Relaxed crystal structures

ScUS3 (Cmcm), relaxed in PBE:
{"group": "Cmcm", "cell": {"a": 3.729, "b": 12.184, "c": 9.156}, "sites": [["U", "4c", 0, 0.7492, 0.25], ["Sc", "4a", 0, 0, 0], ["S", "4c", 0, 0.0847, 0.25], ["S", "8f", 0, 0.3585, 0.0629]]}

SrU2S4 (I-42d), relaxed in PBE:
{"group": "I-42d", "cell": {"a": 8.472, "c": 8.494}, "sites": [["Sr", "4a", 0, 0, 0], ["U", "8d", 0.6248, 0.25, 0.125], ["S", "16e", 0.0796, 0.8298, 0.3087]]}

NaUS2 (R-3m), relaxed in PBE:
{"group": "R-3m", "cell": {"a": 3.92, "c": 20.604}, "sites": [["Na", "3a", 0, 0, 0], ["U", "3b", 0, 0, 0.5], ["S", "6c", 0, 0, 0.2445]]}

La3US4 (Cmmm), relaxed in PBE:
{"group": "Cmmm", "cell": {"a": 11.591, "b": 8.256, "c": 4.062}, "sites": [["U", "2a", 0, 0, 0], ["La", "2b", 0.5, 0, 0], ["La", "4f", 0.25, 0.25, 0.5], ["S", "4g", 0.2431, 0, 0], ["S", "4j", 0, 0.2373, 0.5]]}

UHS (P63/mmc), relaxed in PBE:
{"group": "P6_3/mmc", "cell": {"a": 3.734, "c": 7.284}, "sites": [["U", "2c", "1/3", "2/3", 0.25], ["H", "2d", "1/3", "2/3", 0.75], ["S", "2a", 0, 0, 0]]}

ThUS3 (Pnma), relaxed in PBE:
{"group": "Pnma", "cell": {"a": 10.718, "b": 3.858, "c": 10.875}, "sites": [["Th", "4c", 0.9853, 0.25, 0.3162], ["U", "4c", 0.3136, 0.25, 0.5114], ["S", "4c", 0.0542, 0.25, 0.8739], ["S", "4c", 0.8707, 0.25, 0.5544], ["S", "4c", 0.2208, 0.25, 0.1985]]}

RbUS2 (R-3m), relaxed in PBE:
{"group": "R-3m", "cell": {"a": 4.074, "c": 23.274}, "sites": [["Rb", "3a", 0, 0, 0], ["U", "3b", 0, 0, 0.5], ["S", "6c", 0, 0, 0.2313]]}

RbCaU2S4 (R-3m), relaxed in PBE:
{"group": "R-3m", "cell": {"a": 3.949, "c": 43.716}, "sites": [["Rb", "3a", 0, 0, 0], ["Ca", "3b", 0, 0, 0.5], ["U", "6c", 0, 0, 0.2427], ["S", "6c", 0, 0, 0.1286], ["S", "6c", 0, 0, 0.388]]}

Rb3U3Se2S4 (C2/m), relaxed in PBE:
{"group": "C2/m", "cell": {"a": 21.486, "b": 4.128, "c": 9.206, "beta": 121.16}, "sites": [["U", "2a", 0, 0, 0], ["U", "4i", 0.3374, 0, -0.0007], ["Rb", "2c", 0, 0, 0.5], ["Rb", "4i", 0.3332, 0, 0.5094], ["S", "4i", 0.1523, 0, 0.1902], ["S", "4i", 0.4884, 0, 0.1911], ["Se", "4i", 0.8221, 0, 0.204]]}

Cs3U3Se2S4 (C2/m), relaxed in PBE:
{"group": "C2/m", "cell": {"a": 21.614, "b": 4.153, "c": 9.538, "beta": 120.12}, "sites": [["U", "2a", 0, 0, 0], ["U", "4i", 0.3375, 0, -0.0006], ["Cs", "2c", 0, 0, 0.5], ["Cs", "4i", 0.3334, 0, 0.5096], ["S", "4i", 0.1497, 0, 0.1788], ["S", "4i", 0.4861, 0, 0.1804], ["Se", "4i", 0.8196, 0, 0.1927]]}
